Relaxed structures from a DFT study of interstitial N at the coincidence interface of Al3Sc(111) with Ti(0001)

They can include metastable forms and reference structures, such as a clean host or a free molecule. Learned potentials proposed many of the starting structures, and made any amorphous part.

A slab (Al54NSc18Ti48, net moment 10.8 μB), relaxed in r2SCAN with the first 24 atoms held:
121
Lattice="8.6688 5.0049 0 -8.6688 5.0049 0 0 0 34.34" pbc="T T F"
Ti -2.883 1.686 13.433
Ti -0.016 1.686 13.433
Ti 2.897 1.686 13.433
Ti -1.449 4.169 13.433
Ti 4.33 4.169 13.433
Ti -2.906 6.691 13.433
Ti 0.007 6.691 13.433
Ti 2.873 6.691 13.433
Ti 1.44 9.174 13.433
Ti -4.339 4.182 13.634
Ti 1.44 4.182 13.634
Ti 7.22 4.182 13.634
Al -1.449 0.899 15.823
Al -2.848 3.321 15.823
Al -0.051 3.321 15.823
Al 2.932 3.321 15.823
Al 5.728 3.321 15.823
Al -4.339 5.904 15.823
Al 1.44 5.904 15.823
Al 0.042 8.326 15.823
Al 2.839 8.326 15.823
Sc 1.44 0.845 15.938
Sc -1.449 5.85 15.938
Sc 4.33 5.85 15.938
N -1.448 4.195 5.723
Ti -1.448 2.421 6.354
Ti -2.986 5.06 6.395
Ti 0.09 5.06 6.396
Ti 4.309 2.537 6.504
Ti -5.811 5.018 6.536
Ti 2.915 5.018 6.534
Ti 5.778 4.976 6.54
Ti 1.464 7.542 6.503
Ti -0.005 9.981 6.54
Ti 1.467 2.503 6.579
Ti -1.448 7.548 6.58
Ti 4.306 7.508 6.58
Ti -2.87 1.683 8.715
Ti -0.027 1.683 8.715
Ti 2.899 1.677 8.747
Ti -7.227 4.182 8.747
Ti 4.329 4.183 8.747
Ti -2.903 6.671 8.723
Ti 0.006 6.672 8.724
Ti 2.872 6.681 8.746
Ti -4.326 4.197 8.772
Ti -1.449 4.191 8.762
Ti 1.429 4.197 8.772
Ti 7.219 4.19 8.803
Ti -1.448 2.528 11.083
Ti 4.334 2.512 11.133
Ti 1.438 7.516 11.133
Ti -4.334 2.546 11.217
Ti 1.438 2.546 11.217
Ti -5.747 4.994 11.218
Ti -2.903 4.989 11.178
Ti 0.007 4.989 11.179
Ti 2.85 4.994 11.218
Ti 5.806 5.001 11.219
Ti 8.636 5.001 11.219
Ti -1.448 7.553 11.22
Al -2.878 1.691 18.222
Al -0.021 1.69 18.224
Al 2.902 1.691 18.222
Sc -4.339 4.183 18.25
Al -1.45 4.161 18.221
Sc 1.44 4.183 18.25
Al 4.329 4.161 18.221
Sc 7.219 4.183 18.25
Al -2.911 6.696 18.224
Al 0.012 6.696 18.222
Al 2.868 6.696 18.224
Al 1.44 9.166 18.221
Al -0.01 0.013 20.619
Al -4.341 2.522 20.618
Sc -1.451 2.518 20.588
Al 1.439 2.522 20.618
Sc 4.328 2.518 20.588
Al -5.783 5.019 20.619
Al -2.899 5.018 20.619
Al -0.004 5.019 20.619
Al 2.88 5.018 20.619
Al 5.775 5.019 20.619
Al -1.451 7.527 20.618
Sc 1.438 7.523 20.589
Al -1.453 0.852 22.98
Sc 1.437 0.853 22.981
Al -5.787 3.355 22.978
Al -2.897 3.355 22.979
Al -0.008 3.355 22.978
Al 2.883 3.355 22.979
Al 5.772 3.355 22.978
Al -4.342 5.857 22.98
Sc -1.453 5.858 22.981
Al 1.437 5.857 22.98
Sc 4.326 5.858 22.981
Al -0.007 8.36 22.979
Sc -4.345 4.192 25.322
Sc 1.434 4.192 25.322
Sc 7.213 4.192 25.322
Al 0.014 1.675 25.378
Al 2.855 1.674 25.378
Al -7.234 4.223 25.375
Al -1.455 4.223 25.375
Al 4.324 4.223 25.375
Al -2.876 6.68 25.378
Al -0.035 6.679 25.378
Al 2.904 6.68 25.378
Al 5.744 6.679 25.378
Sc -1.457 2.529 27.662
Sc 4.323 2.529 27.661
Sc 1.433 7.534 27.661
Al 0.015 0.042 27.834
Al 1.433 2.498 27.835
Al -5.819 5.047 27.829
Al -2.874 5.047 27.834
Al -0.04 5.047 27.829
Al 2.905 5.047 27.834
Al 5.74 5.047 27.829
Al -1.457 7.503 27.835
Al 4.323 7.503 27.835

A slab (Al54NSc18Ti48, net moment 13.1 μB), relaxed in r2SCAN with the first 24 atoms held:
121
Lattice="8.6688 5.0049 0 -8.6688 5.0049 0 0 0 34.34" pbc="T T F"
Ti -2.883 1.686 13.433
Ti -0.016 1.686 13.433
Ti 2.897 1.686 13.433
Ti -1.449 4.169 13.433
Ti 4.33 4.169 13.433
Ti -2.906 6.691 13.433
Ti 0.007 6.691 13.433
Ti 2.873 6.691 13.433
Ti 1.44 9.174 13.433
Ti -4.339 4.182 13.634
Ti 1.44 4.182 13.634
Ti 7.22 4.182 13.634
Al -1.449 0.899 15.823
Al -2.848 3.321 15.823
Al -0.051 3.321 15.823
Al 2.932 3.321 15.823
Al 5.728 3.321 15.823
Al -4.339 5.904 15.823
Al 1.44 5.904 15.823
Al 0.042 8.326 15.823
Al 2.839 8.326 15.823
Sc 1.44 0.845 15.938
Sc -1.449 5.85 15.938
Sc 4.33 5.85 15.938
Ti -0.008 0.007 6.524
Ti -4.338 2.518 6.523
Ti -1.449 2.513 6.496
Ti 1.441 2.518 6.523
Ti 4.331 2.513 6.497
Ti -5.779 5.013 6.525
Ti -2.898 5.012 6.524
Ti 0 5.013 6.525
Ti 2.882 5.012 6.524
Ti 5.779 5.013 6.525
Ti -1.449 7.523 6.523
Ti 1.441 7.518 6.497
Ti -2.892 1.681 8.725
Ti -0.006 1.68 8.724
Ti 2.887 1.681 8.725
Ti -7.228 4.179 8.726
Ti -1.449 4.179 8.726
Ti 4.33 4.179 8.726
Ti -2.895 6.685 8.724
Ti -0.002 6.686 8.725
Ti 2.884 6.685 8.724
Ti -4.339 4.182 8.77
Ti 1.441 4.182 8.771
Ti 7.22 4.182 8.77
Ti -1.448 2.512 11.129
Ti 4.331 2.512 11.129
Ti 1.441 7.517 11.129
Ti -4.338 2.548 11.215
Ti 1.441 2.548 11.215
Ti -5.752 4.996 11.216
Ti -2.924 4.996 11.215
Ti 0.027 4.996 11.215
Ti 2.855 4.996 11.215
Ti 5.807 4.997 11.215
Ti 8.634 4.997 11.215
Ti -1.448 7.553 11.215
Al -2.879 1.69 18.221
Al -0.019 1.689 18.223
Al 2.903 1.691 18.223
Sc -4.338 4.183 18.249
Al -1.45 4.163 18.221
Sc 1.438 4.183 18.249
Al 4.328 4.163 18.222
Sc 7.219 4.184 18.246
Al -2.913 6.698 18.222
Al 0.014 6.699 18.221
Al 2.867 6.695 18.224
Al 1.441 9.168 18.222
Al -0.005 0.014 20.615
Al -4.34 2.518 20.611
Sc -1.451 2.515 20.583
Al 1.438 2.518 20.611
Sc 4.326 2.518 20.594
Al -5.78 5.018 20.616
Al -2.895 5.018 20.616
Al -0.007 5.019 20.616
Al 2.877 5.018 20.616
Al 5.771 5.019 20.614
Al -1.45 7.533 20.617
Sc 1.441 7.524 20.595
Sc 1.444 0.849 22.974
Al -1.452 0.857 22.977
Al -5.777 3.356 22.982
Al -2.896 3.355 22.968
Al -0.007 3.355 22.968
Al 2.873 3.357 22.983
Al 5.769 3.365 22.979
Al -4.335 5.858 22.984
Sc -1.453 5.872 22.976
Al 1.43 5.859 22.983
Sc 4.319 5.855 22.974
Al -0.005 8.369 22.979
Sc -4.321 4.186 25.347
Al -1.453 4.173 25.282
Sc 1.41 4.187 25.347
Sc 7.214 4.209 25.318
Al 0.017 1.676 25.374
Al 2.879 1.67 25.364
Al -7.222 4.235 25.371
Al 4.312 4.235 25.371
Al -2.864 6.69 25.39
Al -0.047 6.688 25.39
Al 2.88 6.675 25.362
Al 5.742 6.68 25.376
Sc 1.425 7.567 27.65
Al 1.504 2.414 27.736
Sc 4.33 2.563 27.651
Al 4.253 7.416 27.736
Al 0.06 0.05 27.845
Sc -1.457 2.596 27.753
Al 5.696 5.054 27.842
Al -5.766 5.047 27.855
Al 2.852 5.046 27.859
Al -1.457 7.663 27.888
Al -2.932 5.21 27.988
Al 0.018 5.209 27.984
N -1.457 4.351 28.622

A slab (Al54NSc18Ti48, net moment 13.1 μB), relaxed in r2SCAN with the first 24 atoms held:
121
Lattice="8.6688 5.0049 0 -8.6688 5.0049 0 0 0 34.34" pbc="T T F"
Ti -2.883 1.686 13.433
Ti -0.016 1.686 13.433
Ti 2.897 1.686 13.433
Ti -1.449 4.169 13.433
Ti 4.33 4.169 13.433
Ti -2.906 6.691 13.433
Ti 0.007 6.691 13.433
Ti 2.873 6.691 13.433
Ti 1.44 9.174 13.433
Ti -4.339 4.182 13.634
Ti 1.44 4.182 13.634
Ti 7.22 4.182 13.634
Al -1.449 0.899 15.823
Al -2.848 3.321 15.823
Al -0.051 3.321 15.823
Al 2.932 3.321 15.823
Al 5.728 3.321 15.823
Al -4.339 5.904 15.823
Al 1.44 5.904 15.823
Al 0.042 8.326 15.823
Al 2.839 8.326 15.823
Sc 1.44 0.845 15.938
Sc -1.449 5.85 15.938
Sc 4.33 5.85 15.938
Ti -0.013 0.011 6.417
Ti -1.449 2.489 6.396
Ti 5.783 5.015 6.418
Ti -4.377 2.537 6.493
Ti 1.479 2.538 6.494
Ti 4.347 2.513 6.504
Ti -5.787 5.024 6.535
Ti -2.901 4.989 6.539
Ti 0.003 4.989 6.539
Ti 2.889 5.023 6.534
Ti -1.449 7.478 6.484
Ti 1.424 7.519 6.505
N -1.449 0.843 7.572
Ti -2.897 1.684 8.731
Ti -0.001 1.685 8.73
Ti 2.896 1.687 8.734
Ti -7.217 4.176 8.744
Ti 4.319 4.176 8.743
Ti -2.892 6.683 8.73
Ti -0.006 6.683 8.73
Ti 2.876 6.692 8.733
Ti -4.348 4.19 8.782
Ti -1.449 4.194 8.753
Ti 1.45 4.191 8.783
Ti 7.22 4.194 8.774
Ti -1.448 2.518 11.102
Ti 4.333 2.514 11.131
Ti 1.438 7.519 11.131
Ti -4.341 2.551 11.21
Ti 1.443 2.551 11.21
Ti -5.756 4.998 11.22
Ti -2.925 4.996 11.22
Ti 0.028 4.996 11.22
Ti 2.859 4.998 11.219
Ti 5.795 4.997 11.187
Ti 8.644 4.997 11.186
Ti -1.448 7.55 11.208
Al -2.878 1.691 18.223
Al -0.021 1.69 18.224
Al 2.902 1.691 18.222
Sc -4.339 4.183 18.25
Al -1.45 4.161 18.221
Sc 1.44 4.183 18.25
Al 4.329 4.161 18.221
Al -2.911 6.695 18.223
Al 0.012 6.696 18.222
Al 2.868 6.695 18.223
Al 1.44 9.166 18.221
Sc 7.219 4.183 18.25
Al -0.01 0.013 20.619
Al -4.341 2.522 20.618
Sc -1.451 2.518 20.589
Al 1.438 2.522 20.618
Sc 4.328 2.517 20.588
Al -5.783 5.019 20.619
Al -2.9 5.018 20.619
Al -0.004 5.019 20.619
Al 2.88 5.018 20.619
Al 5.775 5.019 20.619
Al -1.451 7.527 20.618
Sc 1.439 7.522 20.588
Al -1.453 0.852 22.98
Sc 1.436 0.853 22.981
Al -5.787 3.355 22.978
Al -2.897 3.355 22.979
Al -0.008 3.355 22.979
Al 2.882 3.355 22.979
Al 5.771 3.355 22.978
Al -4.343 5.857 22.98
Sc -1.453 5.858 22.981
Al 1.437 5.857 22.98
Sc 4.326 5.858 22.981
Al -0.007 8.36 22.979
Sc -4.345 4.193 25.322
Sc 1.434 4.192 25.322
Sc 7.213 4.192 25.322
Al 0.014 1.676 25.378
Al 2.854 1.675 25.378
Al -7.235 4.223 25.375
Al -1.455 4.223 25.375
Al 4.324 4.223 25.375
Al -2.876 6.681 25.378
Al -0.035 6.679 25.378
Al 2.903 6.681 25.378
Al 5.744 6.68 25.378
Sc -1.457 2.53 27.661
Sc 4.322 2.53 27.662
Sc 1.433 7.535 27.661
Al 0.015 0.042 27.835
Al 1.433 2.498 27.835
Al -5.819 5.047 27.829
Al -2.874 5.047 27.834
Al -0.04 5.047 27.829
Al 2.905 5.047 27.834
Al 5.739 5.047 27.829
Al -1.457 7.503 27.835
Al 4.322 7.503 27.835

A slab (Al54NSc18Ti48, net moment 13.1 μB), relaxed in r2SCAN with the first 24 atoms held:
121
Lattice="8.6688 5.0049 0 -8.6688 5.0049 0 0 0 34.34" pbc="T T F"
Ti -2.883 1.686 13.433
Ti -0.016 1.686 13.433
Ti 2.897 1.686 13.433
Ti -1.449 4.169 13.433
Ti 4.33 4.169 13.433
Ti -2.906 6.691 13.433
Ti 0.007 6.691 13.433
Ti 2.873 6.691 13.433
Ti 1.44 9.174 13.433
Ti -4.339 4.182 13.634
Ti 1.44 4.182 13.634
Ti 7.22 4.182 13.634
Al -1.449 0.899 15.823
Al -2.848 3.321 15.823
Al -0.051 3.321 15.823
Al 2.932 3.321 15.823
Al 5.728 3.321 15.823
Al -4.339 5.904 15.823
Al 1.44 5.904 15.823
Al 0.042 8.326 15.823
Al 2.839 8.326 15.823
Sc 1.44 0.845 15.938
Sc -1.449 5.85 15.938
Sc 4.33 5.85 15.938
Ti -0.008 0.007 6.523
Ti -4.338 2.518 6.523
Ti -1.449 2.512 6.496
Ti 1.441 2.518 6.523
Ti 4.331 2.512 6.496
Ti -5.779 5.013 6.524
Ti -2.898 5.012 6.524
Ti 0 5.013 6.524
Ti 2.881 5.012 6.524
Ti 5.779 5.013 6.524
Ti -1.449 7.523 6.523
Ti 1.441 7.518 6.496
Ti -2.892 1.681 8.725
Ti -0.005 1.68 8.724
Ti 2.887 1.681 8.725
Ti -7.228 4.179 8.725
Ti -1.449 4.179 8.726
Ti 4.33 4.179 8.725
Ti -2.895 6.685 8.724
Ti -0.002 6.686 8.725
Ti 2.884 6.685 8.724
Ti -4.339 4.182 8.77
Ti 1.44 4.182 8.77
Ti 7.22 4.182 8.77
Ti -1.449 2.512 11.129
Ti 4.331 2.512 11.129
Ti 1.441 7.517 11.129
Ti -4.338 2.548 11.214
Ti 1.441 2.548 11.215
Ti -5.752 4.996 11.215
Ti -2.924 4.997 11.215
Ti 0.027 4.997 11.215
Ti 2.855 4.996 11.215
Ti 5.807 4.997 11.215
Ti 8.634 4.996 11.214
Ti -1.448 7.553 11.214
Al -2.879 1.691 18.223
Al -0.022 1.692 18.223
Al 2.901 1.692 18.222
Sc -4.339 4.183 18.244
Al -1.45 4.162 18.221
Al 4.328 4.162 18.221
Sc 7.219 4.183 18.243
Al -2.91 6.695 18.224
Al 0.012 6.696 18.222
Al 2.868 6.695 18.223
Al 1.439 9.167 18.222
Sc 1.44 4.183 18.258
Al -0.009 0.016 20.615
Al -4.341 2.521 20.615
Sc -1.451 2.519 20.589
Al 1.438 2.524 20.625
Sc 4.326 2.519 20.589
Al -5.784 5.02 20.615
Al -2.898 5.019 20.614
Al -0.001 5.017 20.624
Al 2.877 5.017 20.625
Al 5.773 5.019 20.614
Al -1.45 7.526 20.614
Sc 1.438 7.52 20.59
Al -1.456 0.852 22.975
Sc 1.437 0.851 22.983
Al -5.79 3.357 22.974
Al -2.899 3.352 22.975
Al 0 3.361 22.987
Al 2.873 3.36 22.987
Al 5.772 3.352 22.975
Al 1.436 5.848 22.988
Al -4.339 5.856 22.974
Sc -1.454 5.858 22.983
Sc 4.327 5.859 22.983
Al -0.005 8.361 22.975
Sc -4.343 4.192 25.321
Sc 7.214 4.19 25.323
Al -0.014 1.675 25.364
Al 2.884 1.674 25.362
Al -1.468 4.197 25.371
Sc 1.437 4.188 25.435
Al 4.339 4.198 25.367
Al -7.232 4.258 25.388
Al -2.851 6.663 25.379
Al -0.021 6.701 25.373
Al 2.891 6.705 25.369
Al 5.718 6.661 25.383
Al 1.431 2.302 27.703
Sc -1.509 2.491 27.663
Al -0.184 5.127 27.721
Al 3.063 5.135 27.714
Sc -4.293 7.499 27.66
Sc 1.433 7.592 27.667
Al -0.017 0.015 27.887
Al -4.346 2.528 27.877
N 1.444 4.18 27.866
Al -5.786 5.023 27.878
Al -2.899 5.022 27.87
Al 5.771 5.023 27.872
Al -1.452 7.531 27.879

A slab (Al54NSc18Ti48, net moment 13.1 μB), relaxed in r2SCAN with the first 24 atoms held:
121
Lattice="8.6688 5.0049 0 -8.6688 5.0049 0 0 0 34.34" pbc="T T F"
Ti -2.883 1.686 13.433
Ti -0.016 1.686 13.433
Ti 2.897 1.686 13.433
Ti -1.449 4.169 13.433
Ti 4.33 4.169 13.433
Ti -2.906 6.691 13.433
Ti 0.007 6.691 13.433
Ti 2.873 6.691 13.433
Ti 1.44 9.174 13.433
Ti -4.339 4.182 13.634
Ti 1.44 4.182 13.634
Ti 7.22 4.182 13.634
Al -1.449 0.899 15.823
Al -2.848 3.321 15.823
Al -0.051 3.321 15.823
Al 2.932 3.321 15.823
Al 5.728 3.321 15.823
Al -4.339 5.904 15.823
Al 1.44 5.904 15.823
Al 0.042 8.326 15.823
Al 2.839 8.326 15.823
Sc 1.44 0.845 15.938
Sc -1.449 5.85 15.938
Sc 4.33 5.85 15.938
Ti -0.008 0.007 6.524
Ti -4.338 2.518 6.523
Ti -1.449 2.513 6.496
Ti 1.441 2.518 6.523
Ti 4.33 2.512 6.496
Ti -5.779 5.012 6.525
Ti -2.898 5.012 6.524
Ti 0 5.013 6.524
Ti 2.881 5.012 6.524
Ti 5.779 5.013 6.525
Ti -1.449 7.523 6.523
Ti 1.441 7.518 6.496
Ti -2.892 1.681 8.725
Ti -0.005 1.68 8.724
Ti 2.887 1.681 8.725
Ti -7.228 4.179 8.726
Ti -1.449 4.179 8.726
Ti 4.33 4.179 8.726
Ti -2.895 6.685 8.724
Ti -0.003 6.686 8.725
Ti 2.884 6.685 8.724
Ti -4.339 4.182 8.77
Ti 1.44 4.182 8.77
Ti 7.22 4.182 8.77
Ti -1.448 2.512 11.129
Ti 4.331 2.512 11.128
Ti 1.441 7.517 11.129
Ti -4.338 2.548 11.215
Ti 1.441 2.548 11.215
Ti -5.752 4.996 11.216
Ti -2.925 4.996 11.215
Ti 0.028 4.996 11.215
Ti 2.855 4.996 11.215
Ti 5.806 4.996 11.215
Ti 8.634 4.996 11.215
Ti -1.448 7.553 11.215
Al -2.878 1.692 18.222
Al -0.022 1.691 18.223
Al 2.901 1.691 18.221
Al -1.451 4.161 18.221
Al 4.329 4.163 18.22
Al -2.911 6.695 18.222
Al 0.013 6.698 18.221
Al 2.868 6.697 18.222
Al 1.44 9.166 18.22
Sc -4.34 4.184 18.252
Sc 1.44 4.183 18.25
Sc 7.219 4.182 18.25
Al -0.007 0.013 20.614
Al -4.341 2.527 20.617
Sc -1.454 2.517 20.59
Al 1.439 2.521 20.615
Sc 4.328 2.519 20.589
Al -5.781 5.02 20.62
Al -2.901 5.019 20.62
Al -0.007 5.018 20.614
Al 2.883 5.02 20.615
Al 5.773 5.021 20.615
Al -1.451 7.526 20.616
Sc 1.441 7.523 20.59
Al -1.454 0.848 22.972
Sc 1.437 0.855 22.972
Al 2.889 3.349 22.992
Al 5.766 3.35 22.99
Al -5.78 3.359 22.986
Al -2.903 3.359 22.986
Al -0.014 3.354 22.976
Al -4.342 5.853 22.985
Sc -1.453 5.861 22.972
Al 1.437 5.853 22.973
Sc 4.326 5.858 22.968
Al -0.002 8.358 22.977
Al 0.015 1.686 25.343
Sc 1.397 4.21 25.317
Sc 7.252 4.211 25.319
Al -0.037 6.69 25.346
Al 2.864 1.688 25.381
Al -7.209 4.227 25.359
Sc -4.345 4.178 25.383
Al -1.48 4.227 25.358
Al 4.324 4.209 25.394
Al -2.883 6.693 25.382
Al 2.906 6.659 25.355
Al 5.742 6.658 25.356
Sc -1.465 2.492 27.621
Sc 1.444 7.498 27.622
Al 1.373 2.554 27.757
Al -8.608 5.035 27.84
Al -0.084 5.037 27.835
Al 2.88 5.004 27.847
Al 5.766 5.005 27.843
Sc -4.344 7.43 27.777
Al 4.326 7.371 27.793
Al -1.395 7.557 27.76
Al -5.869 4.899 28.063
Al -2.823 4.898 28.065
N -4.347 5.674 28.684
